Relaxed structures from a DFT study of MoH(EtCp)2 adsorbed on Mo(110)

They can include metastable forms and reference structures, such as a clean host or a free molecule. Learned potentials proposed many of the starting structures, and made any amorphous part.

A slab (C14H19Mo101), relaxed in rev-vdW-DF2 with the first 50 atoms held:
134
Lattice="13.6343 0 0 -4.5448 12.8545 0 0 0 25" pbc="T T F"
Mo 0 0 6
Mo 2.727 0 6
Mo 5.454 0 6
Mo 8.181 0 6
Mo 10.907 0 6
Mo -0.909 2.571 6
Mo 1.818 2.571 6
Mo 4.545 2.571 6
Mo 7.272 2.571 6
Mo 9.998 2.571 6
Mo -1.818 5.142 6
Mo 0.909 5.142 6
Mo 3.636 5.142 6
Mo 6.363 5.142 6
Mo 9.089 5.142 6
Mo -2.727 7.713 6
Mo 0 7.713 6
Mo 2.727 7.713 6
Mo 5.454 7.713 6
Mo 8.181 7.713 6
Mo -3.636 10.284 6
Mo -0.909 10.284 6
Mo 1.818 10.284 6
Mo 4.545 10.284 6
Mo 7.272 10.284 6
Mo 0.909 1.286 8.226
Mo 3.636 1.286 8.226
Mo 6.363 1.286 8.226
Mo 9.089 1.286 8.226
Mo 11.816 1.286 8.226
Mo 0 3.856 8.226
Mo 2.727 3.856 8.226
Mo 5.454 3.856 8.226
Mo 8.181 3.856 8.226
Mo 10.907 3.856 8.226
Mo -0.909 6.427 8.226
Mo 1.818 6.427 8.226
Mo 4.545 6.427 8.226
Mo 7.272 6.427 8.226
Mo 9.999 6.427 8.226
Mo -1.818 8.998 8.226
Mo 0.909 8.998 8.226
Mo 3.636 8.998 8.226
Mo 6.363 8.998 8.226
Mo 9.089 8.998 8.226
Mo -2.727 11.569 8.226
Mo 0 11.569 8.226
Mo 2.727 11.569 8.226
Mo 5.454 11.569 8.226
Mo 8.181 11.569 8.226
Mo 4.557 2.588 10.424
Mo 3.633 5.14 10.447
Mo 5.458 7.711 10.447
Mo 10.899 7.69 10.425
Mo 1.804 10.315 10.447
Mo 9.998 10.259 10.429
Mo 5.451 0.019 10.454
Mo 10.906 0.003 10.457
Mo -0.895 2.563 10.461
Mo 1.823 2.562 10.466
Mo 7.281 2.566 10.466
Mo 9.999 2.572 10.456
Mo -1.809 5.139 10.462
Mo 0.91 5.138 10.461
Mo 6.369 5.145 10.459
Mo 9.091 5.135 10.463
Mo -0.016 7.712 10.453
Mo 2.713 7.721 10.461
Mo 8.177 7.71 10.459
Mo -0.9 10.283 10.487
Mo 4.548 10.28 10.452
Mo 7.27 10.29 10.451
Mo 3.633 12.848 10.466
Mo -4.538 12.852 10.46
Mo -1.815 12.853 10.486
Mo 6.386 1.276 12.59
Mo 9.103 1.292 12.606
Mo 11.806 1.289 12.569
Mo 3.676 1.367 12.623
Mo 0.01 3.858 12.579
Mo 2.741 3.881 12.59
Mo 5.465 3.874 12.567
Mo 8.192 3.85 12.603
Mo 10.921 3.863 12.593
Mo -0.882 6.447 12.612
Mo 1.867 6.399 12.588
Mo 4.569 6.431 12.606
Mo 7.269 6.421 12.604
Mo 9.988 6.414 12.575
Mo -1.843 8.994 12.64
Mo 3.69 8.98 12.578
Mo 6.362 8.989 12.607
Mo 9.063 8.981 12.567
Mo -2.822 11.522 12.624
Mo 2.751 11.549 12.578
Mo 5.452 11.568 12.591
Mo 8.154 11.56 12.594
Mo 0.957 1.251 12.749
Mo 0.987 8.968 12.692
Mo -0.053 11.529 12.801
H 4.602 0.407 14.063
Mo 2.783 0.005 14.65
C -0.564 8.352 14.613
H 0.236 1.864 14.702
C 0.738 10.311 14.72
C 0.83 8.838 14.81
C -1.502 9.47 14.78
C -0.693 10.73 14.86
H -0.817 7.344 14.989
H 8.148 12.216 14.971
H 1.533 10.908 15.183
C 1.041 1.308 15.265
H -2.396 9.352 15.397
H 2.622 2.903 15.522
H 1.815 7.072 15.519
H 2.784 8.541 15.638
H 9.347 10.124 15.7
C 2.237 1.924 15.795
C 1.761 8.148 15.779
H -0.832 11.333 15.802
C 0.798 0.073 15.99
C 8.612 12.145 15.984
H 7.724 10.214 16.409
C 8.717 10.685 16.408
H 7.893 12.673 16.64
C 2.773 1.037 16.771
C -2.647 12.77 16.877
C 1.323 8.315 17.24
H 3.692 1.184 17.334
H 0.317 7.899 17.401
H 9.141 10.582 17.418
H 1.298 9.378 17.523
H -2.494 11.916 17.536
H 2.017 7.799 17.919

A slab (C14H19Mo101), relaxed in rev-vdW-DF2 with the first 50 atoms held:
134
Lattice="13.6343 0 0 -4.5448 12.8545 0 0 0 25" pbc="T T F"
Mo 0 0 6
Mo 2.727 0 6
Mo 5.454 0 6
Mo 8.181 0 6
Mo 10.907 0 6
Mo -0.909 2.571 6
Mo 1.818 2.571 6
Mo 4.545 2.571 6
Mo 7.272 2.571 6
Mo 9.998 2.571 6
Mo -1.818 5.142 6
Mo 0.909 5.142 6
Mo 3.636 5.142 6
Mo 6.363 5.142 6
Mo 9.089 5.142 6
Mo -2.727 7.713 6
Mo 0 7.713 6
Mo 2.727 7.713 6
Mo 5.454 7.713 6
Mo 8.181 7.713 6
Mo -3.636 10.284 6
Mo -0.909 10.284 6
Mo 1.818 10.284 6
Mo 4.545 10.284 6
Mo 7.272 10.284 6
Mo 0.909 1.286 8.226
Mo 3.636 1.286 8.226
Mo 6.363 1.286 8.226
Mo 9.089 1.286 8.226
Mo 11.816 1.286 8.226
Mo 0 3.856 8.226
Mo 2.727 3.856 8.226
Mo 5.454 3.856 8.226
Mo 8.181 3.856 8.226
Mo 10.907 3.856 8.226
Mo -0.909 6.427 8.226
Mo 1.818 6.427 8.226
Mo 4.545 6.427 8.226
Mo 7.272 6.427 8.226
Mo 9.999 6.427 8.226
Mo -1.818 8.998 8.226
Mo 0.909 8.998 8.226
Mo 3.636 8.998 8.226
Mo 6.363 8.998 8.226
Mo 9.089 8.998 8.226
Mo -2.727 11.569 8.226
Mo 0 11.569 8.226
Mo 2.727 11.569 8.226
Mo 5.454 11.569 8.226
Mo 8.181 11.569 8.226
Mo -0.002 0.018 10.438
Mo 10.011 2.586 10.433
Mo 5.452 7.699 10.439
Mo -0.907 10.285 10.449
Mo 1.807 10.274 10.43
Mo 4.533 10.266 10.45
Mo 10.908 0.003 10.491
Mo 1.821 2.574 10.458
Mo 4.556 2.565 10.458
Mo 7.274 2.564 10.463
Mo 12.721 2.574 10.469
Mo 0.907 5.136 10.467
Mo 3.635 5.144 10.46
Mo 6.363 5.148 10.454
Mo 9.084 5.146 10.454
Mo -1.817 5.15 10.461
Mo -0.004 7.708 10.461
Mo 2.722 7.705 10.461
Mo 8.178 7.717 10.458
Mo 10.904 7.717 10.453
Mo 7.248 10.285 10.451
Mo 9.983 10.285 10.464
Mo 3.646 12.845 10.482
Mo -1.817 12.85 10.452
Mo 0.923 12.852 10.463
Mo 0.946 1.308 12.562
Mo 3.652 1.282 12.574
Mo 11.82 1.305 12.638
Mo 9.1 1.388 12.625
Mo 0.008 3.872 12.594
Mo 2.74 3.868 12.606
Mo 5.459 3.857 12.581
Mo 8.176 3.894 12.592
Mo 10.917 3.906 12.568
Mo -0.905 6.444 12.605
Mo 1.814 6.404 12.609
Mo 4.553 6.429 12.585
Mo 7.265 6.44 12.59
Mo 9.984 6.454 12.605
Mo -1.827 9.001 12.6
Mo 0.899 9.003 12.581
Mo 3.594 8.978 12.56
Mo 6.386 9.033 12.623
Mo 9.1 8.982 12.624
Mo -2.699 11.574 12.584
Mo -0.008 11.553 12.58
Mo 6.392 1.26 12.704
Mo 2.705 11.524 12.66
Mo 8.247 11.606 12.655
Mo 5.394 11.523 12.792
H 9.482 1.316 14.474
C 7.73 10.039 14.54
C 6.222 10.19 14.619
H 11.801 1.728 14.681
Mo 3.808 12.789 14.716
H 5.609 1.561 14.816
C 8.309 11.355 14.848
C 5.945 11.643 14.893
C 7.265 12.34 14.867
H 8.215 9.161 15.003
H 8.01 3.375 15.192
H 5.627 9.469 15.193
H 9.283 11.476 15.322
H 0.986 11.747 15.344
C 11.989 0.874 15.418
H 0.538 0.974 15.359
C 6.387 0.982 15.367
C 1.741 12.439 15.711
H 5.338 11.85 15.826
H 11.164 1.071 16.128
C -0.293 1.152 16.066
C 7.417 1.574 16.178
C 7.776 3.025 16.221
H 5.741 3.81 16.154
H -0.229 2.202 16.385
C 2.743 12.158 16.681
H 8.7 3.16 16.806
C 6.642 3.889 16.783
H 6.942 4.947 16.799
H -0.136 0.506 16.943
C 7.981 0.531 16.966
H 2.924 11.192 17.148
H 8.787 0.659 17.686
H 6.375 3.585 17.806

A slab (C14H19Mo101), relaxed in rev-vdW-DF2 with the first 50 atoms held:
134
Lattice="13.6343 0 0 -4.5448 12.8545 0 0 0 25" pbc="T T F"
Mo 0 0 6
Mo 2.727 0 6
Mo 5.454 0 6
Mo 8.181 0 6
Mo 10.907 0 6
Mo -0.909 2.571 6
Mo 1.818 2.571 6
Mo 4.545 2.571 6
Mo 7.272 2.571 6
Mo 9.998 2.571 6
Mo -1.818 5.142 6
Mo 0.909 5.142 6
Mo 3.636 5.142 6
Mo 6.363 5.142 6
Mo 9.089 5.142 6
Mo -2.727 7.713 6
Mo 0 7.713 6
Mo 2.727 7.713 6
Mo 5.454 7.713 6
Mo 8.181 7.713 6
Mo -3.636 10.284 6
Mo -0.909 10.284 6
Mo 1.818 10.284 6
Mo 4.545 10.284 6
Mo 7.272 10.284 6
Mo 0.909 1.286 8.226
Mo 3.636 1.286 8.226
Mo 6.363 1.286 8.226
Mo 9.089 1.286 8.226
Mo 11.816 1.286 8.226
Mo 0 3.856 8.226
Mo 2.727 3.856 8.226
Mo 5.454 3.856 8.226
Mo 8.181 3.856 8.226
Mo 10.907 3.856 8.226
Mo -0.909 6.427 8.226
Mo 1.818 6.427 8.226
Mo 4.545 6.427 8.226
Mo 7.272 6.427 8.226
Mo 9.999 6.427 8.226
Mo -1.818 8.998 8.226
Mo 0.909 8.998 8.226
Mo 3.636 8.998 8.226
Mo 6.363 8.998 8.226
Mo 9.089 8.998 8.226
Mo -2.727 11.569 8.226
Mo 0 11.569 8.226
Mo 2.727 11.569 8.226
Mo 5.454 11.569 8.226
Mo 8.181 11.569 8.226
Mo 2.725 0.012 10.446
Mo 11.811 5.131 10.447
Mo 5.453 7.718 10.45
Mo 8.178 7.691 10.43
Mo -3.611 10.288 10.445
Mo 1.829 10.293 10.424
Mo 5.456 0.007 10.46
Mo 8.186 0.007 10.461
Mo -0.906 2.568 10.458
Mo 1.816 2.566 10.454
Mo 4.542 2.57 10.463
Mo 7.271 2.574 10.466
Mo 10.001 2.569 10.463
Mo 0.908 5.149 10.468
Mo 3.631 5.145 10.455
Mo 6.36 5.138 10.461
Mo 9.097 5.134 10.461
Mo -2.724 7.705 10.495
Mo -0.018 7.722 10.48
Mo 2.717 7.714 10.455
Mo -0.897 10.299 10.454
Mo 4.546 10.283 10.451
Mo 7.284 10.283 10.461
Mo -4.545 12.852 10.458
Mo 6.366 12.852 10.455
Mo 0.911 1.274 12.595
Mo 3.622 1.284 12.587
Mo 6.364 1.312 12.602
Mo 9.086 1.278 12.607
Mo 11.827 1.266 12.601
Mo 0.01 3.822 12.594
Mo 5.445 3.843 12.609
Mo 10.902 3.836 12.589
Mo 2.72 3.86 12.592
Mo 8.184 3.852 12.597
Mo 4.513 6.422 12.583
Mo 7.244 6.4 12.553
Mo 10.026 6.419 12.623
Mo 0.951 9.036 12.646
Mo 3.644 9.001 12.582
Mo 6.328 8.991 12.589
Mo 9.019 8.96 12.643
Mo -2.753 11.525 12.634
Mo 0.038 11.59 12.562
Mo 2.739 11.568 12.573
Mo 5.466 11.565 12.596
Mo 8.169 11.579 12.621
Mo -0.885 6.355 12.689
Mo 1.785 6.43 12.652
Mo -1.766 9.041 12.778
C 9.514 10.424 14.534
H -1.112 6.421 14.572
C 10.103 8.152 14.6
C -2.607 10.348 14.625
Mo -0.05 7.88 14.738
C 8.969 9.066 14.78
C -2.247 8.899 14.862
H 10.024 7.114 14.979
H 8.984 11.264 15.02
H 3.045 8.256 15.142
H -2.062 11.084 15.225
H 6.957 9.446 15.418
H 0.048 11.448 15.385
H 7.471 7.756 15.557
H 2.41 10.756 15.633
H 2.005 5.816 15.666
C 2.113 8.069 15.675
C 7.81 8.797 15.704
H -1.788 8.668 15.855
C 1.581 6.771 15.971
C 1.337 9.066 16.345
C 1.695 10.52 16.442
C 0.523 11.495 16.382
H 0.863 12.528 16.536
C 0.451 6.966 16.825
C 0.308 8.367 17.048
H -0.245 11.27 17.139
H -0.184 6.184 17.234
C 8.166 9.031 17.179
H 8.47 10.075 17.351
H 2.243 10.667 17.391
H 8.998 8.379 17.488
H -0.455 8.829 17.674
H 7.306 8.817 17.829

A slab (C14H19Mo101), relaxed in rev-vdW-DF2 with the first 50 atoms held:
134
Lattice="13.6343 0 0 -4.5448 12.8545 0 0 0 25" pbc="T T F"
Mo 0 0 6
Mo 2.727 0 6
Mo 5.454 0 6
Mo 8.181 0 6
Mo 10.907 0 6
Mo -0.909 2.571 6
Mo 1.818 2.571 6
Mo 4.545 2.571 6
Mo 7.272 2.571 6
Mo 9.998 2.571 6
Mo -1.818 5.142 6
Mo 0.909 5.142 6
Mo 3.636 5.142 6
Mo 6.363 5.142 6
Mo 9.089 5.142 6
Mo -2.727 7.713 6
Mo 0 7.713 6
Mo 2.727 7.713 6
Mo 5.454 7.713 6
Mo 8.181 7.713 6
Mo -3.636 10.284 6
Mo -0.909 10.284 6
Mo 1.818 10.284 6
Mo 4.545 10.284 6
Mo 7.272 10.284 6
Mo 0.909 1.286 8.226
Mo 3.636 1.286 8.226
Mo 6.363 1.286 8.226
Mo 9.089 1.286 8.226
Mo 11.816 1.286 8.226
Mo 0 3.856 8.226
Mo 2.727 3.856 8.226
Mo 5.454 3.856 8.226
Mo 8.181 3.856 8.226
Mo 10.907 3.856 8.226
Mo -0.909 6.427 8.226
Mo 1.818 6.427 8.226
Mo 4.545 6.427 8.226
Mo 7.272 6.427 8.226
Mo 9.999 6.427 8.226
Mo -1.818 8.998 8.226
Mo 0.909 8.998 8.226
Mo 3.636 8.998 8.226
Mo 6.363 8.998 8.226
Mo 9.089 8.998 8.226
Mo -2.727 11.569 8.226
Mo 0 11.569 8.226
Mo 2.727 11.569 8.226
Mo 5.454 11.569 8.226
Mo 8.181 11.569 8.226
Mo 4.553 2.571 10.45
Mo 10.006 2.578 10.435
Mo 6.378 5.164 10.417
Mo 2.73 7.711 10.45
Mo 1.805 10.265 10.433
Mo -1.825 12.833 10.418
Mo -0.002 0.005 10.457
Mo 8.164 0.008 10.489
Mo 10.89 0.003 10.468
Mo 1.82 2.572 10.458
Mo 7.283 2.589 10.452
Mo 12.721 2.568 10.451
Mo -1.811 5.145 10.464
Mo 0.928 5.123 10.474
Mo 3.634 5.137 10.463
Mo 9.098 5.145 10.466
Mo -2.725 7.715 10.465
Mo -0.001 7.701 10.462
Mo 5.451 7.716 10.453
Mo 8.182 7.717 10.46
Mo -0.906 10.279 10.472
Mo 4.538 10.296 10.468
Mo 7.26 10.294 10.462
Mo 9.997 10.281 10.458
Mo 0.913 12.842 10.471
Mo 0.886 1.284 12.57
Mo 3.601 1.281 12.568
Mo 11.812 1.294 12.594
Mo 0.028 3.845 12.596
Mo 5.434 3.884 12.588
Mo 8.212 3.874 12.578
Mo 10.916 3.86 12.579
Mo -0.912 6.417 12.601
Mo 1.846 6.394 12.604
Mo 4.54 6.445 12.581
Mo 7.278 6.444 12.568
Mo 10.008 6.449 12.608
Mo -1.826 8.989 12.603
Mo 0.904 8.958 12.572
Mo 3.636 8.966 12.59
Mo 6.356 9.017 12.582
Mo 9.083 8.995 12.605
Mo -2.741 11.551 12.569
Mo -0.016 11.554 12.608
Mo 8.174 11.565 12.574
Mo 9.103 1.325 12.66
Mo 2.797 3.825 12.748
Mo 2.69 11.463 12.655
Mo 5.415 11.616 12.716
Mo 6.383 1.349 12.76
H 1.904 11.804 14.341
Mo 7.93 0.033 14.703
C 4.59 1.021 14.657
C 3.646 2.169 14.707
C 5.919 2.967 14.663
C 4.488 3.405 14.665
H 6.189 11.364 14.832
H 11.537 1.202 14.945
C 5.989 1.496 14.875
H 4.296 0.069 15.118
H 6.68 3.595 15.14
H 4.219 4.251 15.309
H 1.87 1.193 15.432
C 5.337 11.826 15.383
H 1.786 2.955 15.471
H 9.968 3.078 15.646
C 2.462 2.1 15.658
H 3.957 10.077 15.674
H 6.487 1.142 15.823
C 4.222 11.102 15.922
C 9.933 0.274 16.013
C 11.076 1.238 15.961
H 11.634 3.316 16.223
C 10.743 2.679 16.322
H 11.872 0.854 16.628
C 3.54 11.963 16.828
C 8.8 0.351 16.869
C 2.89 2.088 17.131
H 3.518 1.211 17.352
H 10.381 2.765 17.358
H 3.468 2.99 17.383
H 2.649 11.715 17.4
H 8.534 1.212 17.48
H 2.012 2.052 17.794
